Relaxed point defects in SbN9 (R-3)

Each is one defect in a periodic cell, named by the atoms that it adds and removes. Nearby atoms may have rearranged, and its site needn't be the most stable one. Unless it was free, the lattice is the bulk crystal's, which may come from another functional.

One interstitial H atom (HN72Sb8, charge +1), loosely relaxed in r2SCAN+rVV10:
81
Lattice="-7.127 -4.1148 6.3742 0 8.2295 6.3742 -7.127 4.1148 -6.3742" pbc="T T T"
N -5.38 3.159 -4.699
N -8.094 2.721 -3.964
N -5.4 4.144 -3.983
Sb -7.043 4.424 -2.619
N -6.351 1.619 -2.43
N -10.565 4.185 -1.639
N -5.355 7.097 -1.611
N -8.945 0.954 -1.469
N -1.872 1.789 -0.915
N -11.253 3.628 -0.908
N -4.286 3.611 -0.873
N -8.146 6.91 -0.874
N -5.336 7.963 -0.862
N -11.793 0.62 -0.749
N -7.747 9.914 -0.703
N -8.928 1.626 -0.543
N -8.783 4.41 0.732
N -5.972 5.514 0.833
N -2.572 -0.548 0.883
N -6.447 2.482 0.959
N -5.333 10.466 0.993
N -9.759 -0.664 1.075
N -9.954 8.736 1.058
N -8.874 5.214 1.545
N -1.804 -0.989 1.603
N -5.41 -0.91 1.612
N -12.384 5.047 1.559
N -5.226 5.138 1.618
N -7.185 2.018 1.704
N -10.733 8.179 1.705
N -8.914 -1.046 1.753
N -11.575 4.584 2.35
N -0.817 1.646 2.368
N -8.931 6.085 2.402
N -11.526 7.587 2.399
N -4.272 7.681 2.368
N -8.017 -1.482 2.457
N -5.389 -0.033 2.461
N -7.974 1.52 2.496
N -4.438 4.714 2.455
Sb -7.505 8.843 2.469
Sb -10.651 1.985 2.651
Sb -3.626 2.179 2.715
Sb -10.633 5.977 3.693
Sb -3.412 6.207 3.676
Sb -7.109 -0.02 3.774
N -12.472 2.066 3.946
N -9.823 3.524 3.95
N -8.986 8.439 3.928
N -9.872 0.524 4.025
N -2.693 0.647 3.958
N -5.321 2.137 4.037
N -2.675 3.623 4.023
N -13.385 6.611 4.02
N -6.338 6.634 4.048
N -5.506 9.29 4.624
N -1.767 9.135 4.736
N -10.679 0.002 4.78
N -9.004 3.119 4.766
N -5.384 3.053 4.845
N -1.825 3.189 4.783
N -7.123 6.206 4.764
N -12.517 9.229 4.823
N -14.158 6.202 4.868
N -8.108 5.766 5.33
N -4.701 8.827 5.297
N -8.235 2.746 5.528
N -5.471 3.898 5.615
H -7.984 5.579 6.33
N -6.517 -1.607 7.057
N -8.902 0.25 7.142
N -6.024 1.341 7.185
N -9.883 4.586 7.24
N -5.419 6.493 7.189
N -7.191 -2.032 7.879
N -8.875 1.072 7.94
N -10.607 4.078 7.977
N -8.829 1.956 8.784
Sb -7.025 4.019 9.086
N -8.799 4.075 10.341
N -6.165 5.542 10.35

One interstitial H atom (HN72Sb8, charge -1), loosely relaxed in r2SCAN+rVV10:
81
Lattice="-7.127 -4.1148 6.3742 0 8.2295 6.3742 -7.127 4.1148 -6.3742" pbc="T T T"
N -8.103 2.761 -3.99
N -5.438 4.161 -3.972
N -7.964 5.762 -3.872
Sb -7.145 4.149 -2.675
N -10.638 4.232 -1.531
N -7.163 10.351 -1.392
N -4.671 0.666 -0.982
N -11.773 0.739 -0.934
N -8.936 1.856 -0.946
N -4.26 3.66 -0.949
N -11.358 3.787 -0.754
N -8.213 6.908 -0.766
N -5.385 8.043 -0.778
N -7.832 9.897 -0.578
N -5.992 5.42 0.716
N -6.411 2.422 0.813
N -2.54 -0.45 0.854
N -8.8 4.343 0.869
N -1.845 4.34 1.103
N -5.353 -0.979 1.579
N -12.477 -0.885 1.617
N -1.78 -0.873 1.603
N -7.144 1.972 1.575
N -0.077 2.082 1.649
N -5.297 5.06 1.555
N -8.835 5.254 1.564
N -10.758 8.229 1.73
N -1.847 5.263 1.796
N -12.331 5.049 1.922
N -8.082 -1.474 2.307
N -8.852 6.233 2.289
N -4.448 7.773 2.277
N -5.395 -0.087 2.415
N -7.935 1.509 2.378
N -4.555 4.685 2.452
N -1.901 6.214 2.549
N -11.455 7.649 2.543
N -11.374 4.669 2.569
Sb -7.132 8.161 2.557
Sb -10.676 2.207 2.687
Sb -3.578 2.155 2.75
Sb -7.157 -0.075 3.654
Sb -10.308 6.314 3.847
Sb -4.017 6.332 3.804
N -6.212 6.702 3.803
N -9.881 0.548 3.899
N -8.904 8.314 3.86
N -6.284 9.733 3.874
N -2.739 0.583 4.022
N -5.348 2.089 3.988
N -12.392 2.184 3.998
N -9.628 3.509 4.045
N -1.849 8.363 4.017
N -2.749 3.569 4.114
N -5.455 -3.028 4.699
N -10.66 0.041 4.687
N -6.718 5.917 4.706
N -8.926 9.224 4.671
N -5.458 9.305 4.659
N -8.924 -3.022 4.765
N -8.868 2.985 4.839
N -12.438 3.09 4.817
N -1.897 3.151 4.877
N -5.327 2.819 4.973
N -7.966 5.861 4.951
N -8.914 -2.129 5.486
N -8.144 2.541 5.613
H -8.074 5.203 5.731
N -5.346 3.494 5.899
N -9.559 7.594 7.032
N -6.496 -1.616 7.224
N -9.935 4.53 7.192
N -5.285 6.42 7.165
N -12.356 6.481 7.246
N -2.975 4.663 7.335
N -6.115 1.298 7.694
N -8.836 7.212 7.841
N -10.717 4.096 7.913
Sb -7.293 3.878 9.133
N -6.304 5.563 10.279
N -6.398 2.571 10.517

One interstitial H atom (HN72Sb8, charge -3), loosely relaxed in r2SCAN+rVV10:
81
Lattice="-7.127 -4.1148 6.3742 0 8.2295 6.3742 -7.127 4.1148 -6.3742" pbc="T T T"
N -7.923 5.571 -4.076
Sb -6.668 4.458 -2.674
N -9.853 4.373 -2.395
N -4.179 3.613 -1.707
N -7.208 10.239 -1.515
N -10.486 4.21 -1.378
N -8.881 1.057 -1.24
N -8.026 6.544 -1.162
N -11.769 0.962 -0.983
N -7.9 9.652 -0.812
N -2.015 1.775 -0.715
N -8.842 1.886 -0.446
N -11.076 4.032 -0.404
N -5.349 5.494 0.346
N -6.108 2.595 0.822
N -2.024 4.423 0.861
N -5.47 10.19 0.925
N -8.622 4.655 1.222
N -5.023 5.139 1.389
H -7.641 0.125 1.501
N -0.145 2.071 1.468
N -5.502 11.194 1.488
N -5.202 -1.048 1.623
N -6.922 2.523 1.631
N -3.726 7.969 1.594
N -2.015 5.213 1.697
N -8.325 5.782 1.664
N -8.894 11.126 1.726
N -12.398 5.266 1.764
N -12.588 -0.063 2.021
Sb -9.916 3.184 2.032
N -5.184 -0.137 2.422
N -7.753 2.368 2.506
N -4.692 4.706 2.48
N -11.461 4.909 2.455
N -4.475 7.692 2.51
N -8.103 10.638 2.481
Sb -3.616 1.614 2.572
N -2.003 6.043 2.589
N -11.501 7.819 2.569
N -8.831 6.49 2.654
Sb -7.395 8.232 2.746
Sb -7.556 0.087 3.227
N -9.674 0.701 3.459
N -12.508 2.083 3.634
Sb -3.86 6.149 3.839
N -2.669 3.258 3.881
Sb -10.536 6.347 3.904
N -5.228 1.932 3.968
N -10.474 0.062 4.089
N -9.699 3.83 4.061
N -6.307 6.685 4.086
N -6.274 9.653 4.113
N -1.905 8.134 4.215
N -8.929 8.399 4.311
N -12.569 2.988 4.44
N -1.767 2.846 4.568
N -5.529 -2.936 4.693
N -5.262 2.92 4.667
N -8.936 3.226 4.788
N -7.037 6.162 4.904
N -5.451 9.177 4.853
N -1.949 9.104 4.955
N -12.54 3.894 5.15
N -5.344 3.842 5.352
N -8.226 2.677 5.505
N -4.658 8.727 5.565
N -7.757 5.682 5.662
N -6.671 -1.462 7.056
N -10.17 4.144 7.091
N -2.989 4.359 7.136
N -9.871 7.125 7.079
N -5.303 6.29 7.272
N -2.52 7.559 7.4
N -6.158 1.5 7.498
N -9.266 6.672 7.948
N -3.667 4.038 8.01
N -8.588 6.298 8.885
Sb -7.416 4.061 9.178
N -6.464 5.581 10.346
N -6.449 2.617 10.497

One interstitial H atom (HN72Sb8, charge -2, atomic moments summing to 0.6 μB), loosely relaxed in r2SCAN+rVV10:
81
Lattice="-7.127 -4.1148 6.3742 0 8.2295 6.3742 -7.127 4.1148 -6.3742" pbc="T T T"
N -8.87 3.125 -4.758
N -5.375 4.052 -4.061
N -8.047 5.637 -3.846
Sb -6.912 3.621 -2.648
N -9.874 4.571 -2.287
N -1.808 1.094 -1.539
N -10.677 4.187 -1.459
N -5.398 7.123 -1.457
N -8.927 7.177 -1.423
N -8.825 1.722 -1.304
N -4.25 3.726 -1.123
N -11.67 0.833 -0.899
N -1.845 1.936 -0.761
N -7.856 9.859 -0.794
N -11.398 3.793 -0.654
N -8.212 6.798 -0.607
N -5.495 7.879 -0.597
H -7.83 4.853 0.442
N -6.414 2.328 0.591
N -8.621 4.245 0.724
N -2.586 -0.541 0.971
N -6.114 5.46 1.105
N -12.404 -0.918 1.445
N -7.094 2.009 1.458
N -8.809 -0.919 1.567
N -5.228 4.829 1.616
N -5.385 -0.972 1.658
N -9.226 4.683 1.726
N -3.598 8.131 1.672
N -10.737 8.206 1.663
N -0.146 2.06 1.771
N -12.5 5.147 1.857
Sb -7.247 7.204 2.12
N -7.999 10.803 2.25
N -8.082 -1.347 2.45
N -5.404 -0.029 2.428
N -7.852 1.706 2.366
N -4.345 4.562 2.429
N -8.947 5.839 2.362
N -4.404 7.555 2.376
N -11.479 7.698 2.488
N -1.806 6.146 2.57
Sb -3.333 1.999 2.721
Sb -10.787 2.531 2.678
N -11.764 4.714 2.724
Sb -7.157 0.185 3.688
Sb -3.652 6.137 3.807
Sb -10.438 6.29 3.815
N -8.837 7.941 3.827
N -6.106 9.818 3.763
N -9.835 0.747 3.861
N -6.271 6.404 3.902
N -6.262 -2.546 4.022
N -5.228 2.095 3.977
N -12.449 2.198 4.012
N -2.547 3.486 4.095
N -9.889 3.655 4.265
N -8.844 8.966 4.472
N -10.613 0.163 4.581
N -5.369 9.338 4.591
N -5.381 -2.94 4.769
N -5.259 2.993 4.794
N -7.004 6.06 4.813
N -8.965 3.166 4.883
N -0.024 6.293 4.859
N -4.673 8.775 5.323
N -8.09 2.744 5.496
N -5.289 3.852 5.562
N -7.69 5.737 5.675
N -12.284 6.528 6.99
N -9.493 7.692 7.102
N -8.886 0.384 7.241
N -2.915 4.577 7.263
N -5.327 6.374 7.301
N -6.478 -1.578 7.45
N -6.071 1.489 7.44
N -9.986 4.579 7.368
N -8.91 1.184 8.066
Sb -7.191 4.173 9.155
N -8.927 4.301 10.393
N -6.365 2.734 10.487

One interstitial H atom (HN72Sb8, atomic moments summing to 0.7 μB), loosely relaxed in r2SCAN+rVV10:
81
Lattice="-7.127 -4.1148 6.3742 0 8.2295 6.3742 -7.127 4.1148 -6.3742" pbc="T T T"
N -8.882 3.106 -4.749
N -5.349 3.147 -4.731
N -8.063 2.669 -3.953
N -5.408 4.093 -3.959
N -7.976 5.681 -3.936
Sb -7.145 4.15 -2.669
N -10.621 4.178 -1.57
N -4.644 0.634 -0.924
N -1.826 1.82 -0.891
N -4.238 3.656 -0.887
N -11.785 0.675 -0.767
N -8.929 1.745 -0.803
N -11.33 3.684 -0.815
N -8.188 6.916 -0.823
N -5.345 8.001 -0.831
N -7.794 9.888 -0.727
N -8.794 4.383 0.772
N -6.003 5.504 0.817
N -6.425 2.461 0.859
N -8.867 5.242 1.527
N -8.863 -1.046 1.642
N -5.376 -0.951 1.629
N -7.155 1.997 1.613
N -0.079 2.033 1.613
N -5.255 5.123 1.598
N -1.791 5.184 1.621
N -12.38 5.08 1.657
N -8.914 6.17 2.321
N -4.331 7.717 2.346
N -8.028 -1.479 2.42
N -7.947 1.52 2.411
N -11.513 4.654 2.402
N -4.465 4.699 2.429
N -1.79 6.091 2.44
N -5.377 -0.054 2.458
N -11.546 7.646 2.46
Sb -7.22 8.281 2.618
Sb -10.717 2.068 2.659
Sb -3.579 2.102 2.716
Sb -7.137 -0.005 3.714
Sb -10.529 6.133 3.725
Sb -3.553 6.207 3.688
N -9.756 3.534 3.934
N -6.314 6.708 3.92
N -8.943 8.323 3.873
N -6.267 9.701 3.941
N -9.864 0.543 3.953
N -2.724 0.576 4.006
N -12.435 2.126 3.959
N -5.322 2.107 3.997
N -2.696 3.579 4.024
N -13.403 6.637 4.048
N -10.645 0.033 4.742
N -8.953 3.089 4.738
N -8.93 9.177 4.748
N -5.434 9.256 4.716
N -5.405 -3.074 4.818
N -12.444 3.037 4.773
N -5.376 2.996 4.835
N -1.856 3.165 4.808
N -6.94 6.105 4.768
N -1.761 9.169 4.751
N -14.199 6.203 4.867
N -8.124 5.865 5.12
N -8.196 2.691 5.503
N -5.463 3.817 5.63
H -8.141 5.327 5.996
N -6.497 -1.628 7.208
N -8.902 0.222 7.222
N -9.919 4.536 7.186
N -5.365 6.435 7.225
N -2.524 7.61 7.244
N -6.072 1.358 7.328
N -2.994 4.578 7.257
N -12.4 6.381 7.288
N -9.655 7.561 7.275
N -10.655 4.073 7.936
N -3.69 4.072 8.018
Sb -7.034 4.013 9.11
N -8.835 4.116 10.345
N -6.199 5.565 10.357
